Relaxed structures: amorphous Al58Zr42 oxynitride with 47% N

A learned potential made each cell by melting and quenching, and DFT then relaxed it at 0 K.

A cell of the glass, with its volume free (Al25N27O31Zr17), relaxed in r2SCAN+rVV10:
100
Lattice="10.6117 0 0 0 10.6117 0 0 0 10.6117" pbc="T T T"
O 8.695 4.853 0.149
N 4.869 1.674 0.244
O 10.055 7.032 0.199
O 7.447 7.173 0.266
Al 0.763 1.542 0.396
N 2.464 4.312 0.374
Zr 0.327 5.108 0.388
Al 1.828 9.283 0.37
Al 2.913 6.148 0.519
N 5.822 4.568 0.557
O 7.709 2.697 0.834
O 9.171 9.335 1.063
Zr 6.607 1.106 1.246
O 0.194 2.995 1.243
Zr 4.142 3.399 1.244
Al 8.836 7.631 1.336
N 1.186 0.07 1.435
Zr 5.658 6.563 1.356
N 2.392 7.81 1.432
Al 7.481 4.345 1.57
Al 3.866 9.023 1.617
N 3.811 5.744 2.229
Al 10.194 10.185 2.308
O 5.333 8.429 2.37
O 2.512 2.493 2.615
N 0.579 5.318 2.601
Al 1.02 3.495 2.735
Al 2.325 0.714 2.781
O 3.79 10.353 2.797
N 9.024 0.834 2.855
N 6.545 5.728 2.933
O 8.65 4.036 2.951
O 8.847 6.925 2.961
O 5.192 3.102 3.097
O 6.271 0.603 3.215
Zr 2.06 6.752 3.247
O 0.077 8.882 3.417
Al 9.039 2.454 3.681
Al 9.589 5.431 3.73
Al 5.394 9.723 3.691
Zr 4.845 5.028 3.975
O 7.222 9.135 3.989
Al 8.051 0.105 4.209
O 1.384 0.556 4.233
O 0.115 2.949 4.22
Zr 7.212 7.173 4.476
Zr 5.632 1.912 4.746
O 2.899 5.318 4.654
N 2.507 8.151 4.774
O 5.228 6.855 5.05
N 7.737 1.982 5.052
Zr 0.9 9.299 5.16
N 8.341 5.638 5.401
O 0.338 5.758 5.422
N 5.058 10.336 5.406
O 9.12 10.373 5.696
O 3.62 1.94 5.758
Zr 1.245 1.996 5.789
N 5.444 3.859 5.788
Al 3.813 7.53 5.908
Al 1.91 5.363 6.115
Al 9.639 6.367 6.437
Al 3.643 0.283 6.51
O 10.168 8.068 6.536
O 7.219 8.305 6.528
N 1.796 0.093 6.7
Al 8.464 1.386 6.677
Al 3.954 3.404 6.797
Zr 7.172 4.396 6.815
N 2.074 3.713 6.861
Al 5.916 9.567 6.893
O 10.251 1.708 7.017
Al 8.67 9.203 6.987
O 2.794 6.599 7.064
O 4.504 8.439 7.305
O 7.238 0.153 7.365
N 7.801 2.693 7.994
N 4.573 0.442 8.098
O 9.316 6.152 8.203
Zr 0.563 0.21 8.409
N 6.686 5.494 8.411
N 4.349 3.546 8.598
N 9.439 9.385 8.653
Zr 6.127 1.467 8.822
Zr 0.06 7.617 8.947
Zr 3.244 7.86 8.874
Zr 2.218 3.535 9.031
N 1.518 9.084 9.132
O 0.116 3.818 9.35
Al 5.284 4.918 9.4
Al 8 6.049 9.532
N 2.021 1.501 9.586
N 1.679 6.364 9.598
Al 3.69 0.586 9.785
Zr 8.969 2.86 9.751
N 9.909 1.084 10.008
O 4.385 6.503 10.044
Al 8.787 10.219 10.137
N 7.094 0.208 10.176
N 3.671 9.498 10.492

A cell of the glass, with its volume free (Al23N27O30Zr18), relaxed in r2SCAN+rVV10:
98
Lattice="10.6611 0 0 0 10.6611 0 0 0 10.6611" pbc="T T T"
O 0.202 0.99 0.13
N 6.185 2.298 0.071
O 3.539 6.802 0.089
O 9.134 3.194 0.197
N 1.315 4.115 0.367
N 9.689 6.119 0.747
Al 1.791 10.524 0.668
N 6.24 6.505 0.826
O 3.327 9.555 0.769
Zr 7.92 9.985 1.034
O 4.165 4.071 1.14
N 5.877 9.873 1.081
O 2.655 1.402 1.215
Al 9.684 1.886 1.289
Zr 10.494 7.991 1.319
Zr 4.652 8.033 1.396
Zr 2.405 5.622 1.452
Al 6.63 2.447 1.857
Al 5.373 5.226 1.899
Zr 8.058 6.187 1.946
N 8.091 1.215 2.018
O 0.815 9.865 1.997
N 8.631 8.264 2.219
O 1.591 7.269 2.389
O 5.107 1.571 2.52
N 6.699 4.194 2.601
Zr 3.231 2.638 2.653
N 4.177 6.312 2.724
N 10.426 2.122 2.98
Al 5.446 10.48 3.072
N 2.097 4.334 3.171
O 4.538 8.914 3.274
Zr 0.745 0.395 3.642
Zr 10.618 4.095 3.618
N 9.099 5.475 3.735
O 6.727 6.985 3.675
Al 7.821 8.417 3.839
N 7.066 10.075 3.889
Al 1.709 7.969 4.054
Zr 8.399 1.116 4.228
O 2.485 1.509 4.164
O 0.046 7.838 4.546
Zr 7.29 4.754 4.622
Zr 4.806 7.212 4.552
O 2.101 9.638 4.67
O 4.837 0.337 4.828
Al 2.321 5.089 4.844
N 9.951 10.656 4.893
N 7.814 2.909 5.12
N 2.758 6.89 5.144
Al 3.179 0.268 5.236
N 0.519 4.863 5.436
Al 9.92 6.387 5.378
O 8.387 7.988 5.447
Al 6.231 10.181 5.559
O 3.094 3.991 5.96
N 5.711 5.713 5.99
O 7.339 0.586 6.348
N 5.57 8.64 6.26
O 8.498 5.624 6.4
Zr 9.994 9.125 6.391
Al 7.123 2.293 6.752
Al 2.152 7.273 6.857
O 2.989 0.553 6.962
O 5.314 2.552 6.996
Zr 7.104 7.311 7.019
N 0.27 7.249 7.064
Zr 4.492 4.604 7.206
Zr 1.015 4.663 7.488
Al 4.267 1.44 7.869
O 8.585 8.479 7.865
Al 4.72 8.918 7.901
Al 8.514 4.736 7.997
N 2.708 5.807 7.99
N 2.903 8.547 8.025
N 0.164 10.174 7.967
O 1.078 2.792 8.129
Al 1.967 10.16 8.099
N 7.86 3.1 8.174
O 5.668 7.699 8.739
O 4.965 10.583 8.663
N 10.131 5.132 8.778
O 7.683 6.146 8.794
Zr 9.885 7.311 9.012
O 5.272 4.867 9.201
Al 2.603 7.164 9.317
N 3.762 2.391 9.351
Al 9.904 10.548 9.49
O 2.332 0.245 9.658
Al 6.158 6.316 9.703
Al 7.8 2.339 9.794
O 8.365 0.652 9.922
Zr 1.751 2.419 9.9
O 1.047 7.448 10.1
Al 4.909 3.483 10.213
Al 10.25 4.606 10.537
N 9.556 9.036 10.477
Zr 4.561 0.483 10.641

A cell of the glass, with its volume free (Al25N27O31Zr17), relaxed in r2SCAN+rVV10:
100
Lattice="10.5516 0 0 0 10.5516 0 0 0 10.5516" pbc="T T T"
N 7.855 0.153 0.19
Al 5.341 8.41 0.159
N 5.061 10.295 0.224
Zr 7.335 3.752 0.361
Zr 0.68 9.34 0.414
Al 4.526 5.633 0.555
Al 0.356 2.651 0.74
N 9.049 2.631 0.794
Zr 1.757 5.622 0.802
O 1.844 7.717 0.755
O 9.372 8.683 0.901
Al 4.8 1.406 1.053
O 10.081 5.755 1.118
N 6.323 2.333 1.539
O 3.537 4.501 1.491
N 4.697 7.219 1.564
Al 7.937 1.197 1.797
O 1.662 9.933 2.15
N 1.182 2.506 2.331
O 6.795 4.93 2.303
O 3.812 1.513 2.497
Zr 2.827 8.06 2.583
Al 8.954 9.126 2.597
Al 10.34 6.273 2.749
N 1.701 6.067 2.841
O 7.141 8.547 2.876
N 9.473 0.399 2.962
Zr 2.881 3.367 2.985
Al 0.782 0.821 3.061
Al 6.386 3.304 3.105
Zr 6.257 6.656 3.102
O 7.063 0.674 3.412
N 9.91 7.853 3.417
O 4.309 9.395 3.433
Al 3.605 0.44 3.865
O 7.956 3.016 3.867
O 4.974 3.485 4.104
O 10.094 5.16 4.118
Al 8.516 1.324 4.417
Zr 6.237 9.721 4.41
N 1.948 0.883 4.583
O 2.559 7.742 4.571
O 5.1 6.153 4.71
Al 9.166 3.883 4.809
N 2.502 4.184 4.896
O 7.569 6.676 4.862
Al 9.053 7.711 4.965
O 4.857 0.686 5.076
Zr 1.366 6.028 5.083
O 9.982 2.319 5.186
O 8.204 9.24 5.359
Zr 4.426 4.485 5.826
Al 3.605 8.015 5.95
Zr 1.351 2.84 5.987
N 5.44 8.426 6.081
Al 1.762 0.028 6.157
N 7.527 1.11 6.168
Al 6.354 6.772 6.215
N 10.352 7.29 6.239
O 8.292 4.33 6.28
Al 5.675 1.328 6.453
N 0.45 4.483 6.732
O 5.641 3.049 6.842
O 2.771 9.333 6.754
O 0.216 10.006 6.805
N 2.667 6.645 6.991
Zr 8.718 10.116 7.154
Zr 9.375 5.818 7.346
O 1.767 1.339 7.447
O 3.177 3.628 7.438
N 5.398 5.68 7.507
O 7.62 7.018 7.535
Zr 7.987 2.754 7.573
Al 5.592 9.166 7.741
Zr 1.021 8.089 7.772
N 5.099 0.426 7.925
N 9.41 1.392 8.228
Zr 1.76 4.86 8.402
Al 4.016 6.672 8.355
Al 0.545 0.53 8.524
O 7.173 9.657 8.481
Zr 4.868 3.496 8.844
N 0.281 6.419 8.884
O 9.65 9.149 8.924
Al 6.862 6.109 8.965
N 4.512 8.334 9.001
N 8.385 4.857 9.128
N 6.749 2.41 9.233
N 1.658 9.672 9.184
Zr 3.6 10.494 9.191
Al 6.416 0.534 9.544
N 3.247 5.648 9.709
Al 9.07 1.326 10.047
Al 9.928 5.19 10.029
O 3.96 2.035 10.073
N 0.862 4.017 10.126
N 5.827 4.957 10.085
Al 8.238 8.977 10.063
O 6.979 7.648 10.208
O 0.325 0.983 10.372

A cell of the glass, with its volume free (Al23N27O30Zr18), relaxed in r2SCAN+rVV10:
98
Lattice="10.4896 0 0 0 10.4896 0 0 0 10.4896" pbc="T T T"
O 7.691 5.533 0.034
Al 1.192 7.866 0.065
Zr 3.908 5.671 0.168
N 10.405 6.383 0.459
O 8.367 8.776 0.516
N 0.8 9.565 0.636
N 1.193 1.868 0.692
O 5.22 7.332 0.681
Zr 4.372 1.328 0.864
Zr 7.061 3.678 0.907
Al 9.81 2.042 1.147
N 2.618 7.182 1.125
N 2.337 4.435 1.271
N 5.286 4.653 1.289
Zr 8.433 6.837 1.365
O 6.018 1.983 1.739
Al 1.512 0.2 1.98
Al 4.127 7.833 1.979
N 8.466 2.918 2.193
Zr 1.128 6.031 2.158
Zr 9.393 9.582 2.187
N 3.064 1.149 2.518
O 4.726 9.41 2.451
N 10.334 0.932 2.723
O 10.019 7.594 2.685
O 7.502 10.443 2.698
Zr 1.999 3.028 2.773
Al 4.885 4.85 3.04
O 8.48 5.532 2.993
O 7.498 7.934 3.001
O 4.646 6.641 3.303
Al 6.304 9.226 3.314
O 1.842 9.456 3.311
Al 9.275 3.987 3.495
Zr 7.074 1.753 3.573
N 0.602 4.365 3.56
O 6.173 3.96 3.958
N 3.435 4.094 3.977
O 1.699 6.896 3.983
Zr 3.548 10.356 4.182
O 9.788 9.377 4.33
Al 9.751 0.85 4.507
N 5.277 1.058 4.512
Zr 8.811 7.138 4.57
Al 1.01 8.482 4.62
O 8.945 2.639 4.696
N 5.231 8.953 4.881
Al 4.853 7.183 4.994
Zr 2.082 5.252 5.12
N 7.815 0.506 5.335
Zr 4.455 2.738 5.342
Al 6.877 4.567 5.504
O 8.598 5.112 5.544
N 2.646 1.717 5.712
O 5.881 5.976 5.838
O 7.692 8.19 5.771
O 2.158 9.376 5.81
N 3.432 6.616 6.047
N 10.449 7.58 6.021
N 10.319 0.71 6.236
Al 8.201 2.076 6.276
Zr 6.009 10.28 6.289
N 6.568 2.996 6.383
O 0.879 4.292 6.506
Zr 9.061 9.555 6.522
Al 1.564 0.431 6.551
Al 9.652 4.542 6.9
N 3.856 4.012 7.048
Al 4.691 5.709 7.289
O 4.875 1.278 7.437
Zr 2.877 7.968 7.429
O 9.087 2.948 7.566
Zr 2.216 2.962 7.563
N 4.419 9.246 7.644
Al 10.297 7.301 7.85
O 7.549 10.32 7.97
Zr 5.473 3.051 8.305
O 6.168 5.054 8.283
N 9.361 5.732 8.268
N 1.956 0.707 8.376
O 9.634 8.845 8.405
Al 3.816 0.305 8.555
Al 7.561 6.037 8.816
N 4.08 6.715 8.767
O 1.33 7.537 8.781
O 7.123 7.726 8.833
O 1.236 4.085 9.13
Al 8.731 2.322 9.188
Zr 5.328 8.364 9.393
Al 8.489 9.706 9.446
O 7.017 2.627 9.586
N 3.757 2.759 9.651
Al 10.25 4.974 9.755
Al 0.762 0.493 9.888
N 9.349 0.826 10.027
N 4.586 10.262 10.154
O 9.426 3.495 10.335
Al 2.113 3.22 10.412

A cell of the glass, with its volume free (Al25N27O31Zr17), relaxed in r2SCAN+rVV10:
100
Lattice="10.6565 0 0 0 10.6565 0 0 0 10.6565" pbc="T T T"
Al 9.893 8.709 0.288
O 1.346 3.904 0.416
O 6.917 6.857 0.423
Al 7.004 0.02 0.455
Al 9.79 1.153 0.605
O 3.916 5.001 0.732
N 1.03 1.264 0.754
N 8.844 10.238 0.889
N 6.013 9.214 1.102
N 2.828 8.246 1.227
Al 1.505 6.898 1.358
O 9.435 2.575 1.7
N 10.45 7.53 1.807
O 6.893 1.231 1.864
Zr 7.53 3.432 2.113
Al 6.843 7.048 2.211
N 3.678 0.471 2.312
Al 1.899 0.756 2.332
Zr 0.601 3.444 2.265
Zr 4.314 9.107 2.303
Al 4.436 5.028 2.403
O 5.463 3.528 2.489
N 7.723 5.403 2.641
O 1.864 5.638 2.619
N 5.161 6.695 2.906
Zr 7.746 10.022 2.942
Al 9.335 6.269 2.995
Zr 5.2 1.448 3.134
N 8.176 8.026 3.19
O 1.105 10.185 3.304
O 1.323 2.049 3.52
N 10.297 4.568 3.609
Zr 10.371 8.769 3.634
N 5.994 10.307 3.927
O 3.901 4.863 4.249
Al 1.138 5.696 4.26
N 7.617 3.071 4.448
O 4.034 8.661 4.405
N 9.197 10.462 4.393
Al 4.131 6.757 4.471
O 10.395 6.896 4.51
Zr 6.761 5.278 4.742
O 4.844 2.176 4.981
Zr 0.371 0.704 5.138
Al 9.315 3.788 5.063
O 2.44 6.984 5.202
O 0.643 9.116 5.542
Al 4.045 3.649 5.562
Zr 5.847 9.113 5.588
N 8.454 5.33 5.697
O 1.371 4.943 5.826
N 5.515 6.943 5.794
Zr 2.717 9.128 5.895
O 2.174 0.425 6.116
Al 9.451 6.757 6.113
Zr 6.658 2.43 6.183
N 10.384 2.595 6.242
Al 8.636 10.026 6.153
N 5.58 4.262 6.471
O 7.067 0.088 6.616
O 2.823 2.911 6.597
N 8.446 8.258 6.601
Al 1.205 3.57 6.844
Al 1.831 6.405 6.879
N 4.494 9.851 6.935
N 10.004 10.646 7.134
N 0.079 6.657 7.414
Zr 5.202 6.029 7.54
O 5.248 1.607 7.587
O 2.154 8.18 7.623
Zr 3.305 1.135 7.695
O 3.193 5.643 7.805
Al 10.191 1.569 7.879
Zr 0.026 8.805 7.944
O 7.549 2.917 7.986
Al 5.981 10.532 8.123
Al 7.893 7.82 8.297
O 7.011 6.239 8.538
O 1.333 1.43 8.627
O 1.07 3.995 8.568
O 6.605 8.919 8.823
Al 10.468 6.225 9.2
O 3.714 2.906 9.306
Zr 5.749 2.647 9.399
Al 8.528 3.374 9.395
O 4.54 7.319 9.433
N 9.311 7.77 9.441
O 3.188 10.423 9.371
N 9.731 2.076 9.604
O 9.24 5.008 9.649
N 6.291 0.795 9.699
Zr 2.78 4.821 9.824
Zr 2.712 8.263 9.832
Al 0.815 2.732 9.864
N 0.706 9.355 9.871
Al 1.616 0.236 10.015
Al 7.585 5.581 10.12
N 1.461 6.511 10.127
Al 5.895 8.093 10.285
N 7.123 3.822 10.573

A cell of the glass, with its volume free (Al24N28O30Zr18), relaxed in r2SCAN+rVV10:
100
Lattice="10.6712 0 0 0 10.6712 0 0 0 10.6712" pbc="T T T"
Zr 7.076 8.045 0.115
N 8.984 7.028 0.187
O 7.033 4.548 0.256
Zr 0.27 5.576 0.342
O 2.399 10.197 0.432
Zr 7.992 2.769 0.522
O 2.988 7.88 0.501
Al 4.129 9.415 0.665
O 3.931 1.742 0.832
Zr 3.089 3.665 1.198
N 7.135 0.907 1.295
Al 0.029 1.58 1.254
N 5.377 8.088 1.296
N 10.23 10.469 1.415
N 4.492 5.341 1.497
Al 3.834 7.018 1.743
Al 2.732 0.601 1.791
O 1.614 2.051 1.836
O 9.491 2.514 2.146
O 1.61 5.001 2.052
Al 9.185 7.242 2.067
N 7.931 8.628 2.236
N 0.269 7.676 2.408
N 4.377 10.289 2.388
O 9.531 5.461 2.52
O 7.032 3.192 2.566
Zr 5.544 1.388 2.671
Al 0.489 9.466 2.672
Zr 8.522 10.557 2.674
O 4.321 3.137 2.824
Zr 5.712 4.648 3.107
Zr 6.015 8.732 3.116
N 3.15 7.399 3.441
N 1.947 10.411 3.374
Zr 0.844 6.087 3.504
O 6.265 6.694 3.644
Zr 9.021 3.691 3.752
Al 3.364 9.296 3.759
O 6.783 0.113 3.889
N 10.062 10.054 4.111
O 7.462 4.61 4.611
Zr 0.874 0.99 4.719
O 10.628 4.456 4.727
O 4.977 1.867 4.838
O 4.482 4.819 4.811
O 8.922 7.159 4.791
O 9.568 1.938 4.877
Al 3.544 6.345 4.878
N 4.826 9.245 4.927
Al 7.431 6.311 4.964
O 1.94 5.795 5.366
Al 4.008 3.195 5.517
N 2.218 2.65 5.565
Zr 9.754 8.771 5.628
Al 1.27 4.204 5.897
Zr 5.711 0.316 5.975
O 6.462 6.788 6.319
Al 5.309 8.133 6.263
Al 8.885 1.179 6.366
O 7.172 1.69 6.513
O 3.958 7 6.474
N 1.092 0.309 6.572
O 0.696 8.136 6.724
N 8.653 10.054 6.699
Al 2.469 1.473 7.103
O 4.213 3.757 7.253
N 4.167 0.728 7.409
N 5.947 9.265 7.499
O 9.311 2.39 7.644
O 1.266 4.597 7.624
Zr 5.377 5.52 7.633
Al 1.147 9.594 7.741
N 7.126 4.482 7.801
Zr 2.06 6.848 7.785
Al 7.472 2.713 7.934
Al 7.73 9.146 7.985
O 8.647 7.525 8.209
N 2.732 8.832 8.426
Al 4.363 9.744 8.351
Al 2.81 4.081 8.704
O 3.482 5.76 8.68
N 2.27 2.252 8.76
Zr 0.144 2.913 9.007
Zr 8.085 5.556 9.225
N 0.179 9.473 9.33
Zr 4.402 1.737 9.386
Al 9.949 7.865 9.412
N 6.699 2.014 9.462
N 6.118 6.506 9.482
N 0.874 6.914 9.552
N 7.966 9.735 9.782
O 4.31 3.815 10.005
N 9.615 4.337 10.017
N 4.984 10.362 9.99
Al 1.812 8.74 10.132
Al 6.714 0.336 10.242
N 9.849 1.669 10.285
O 1.685 4.214 10.28
Al 9.686 10.489 10.272
Al 5.403 5.174 10.589
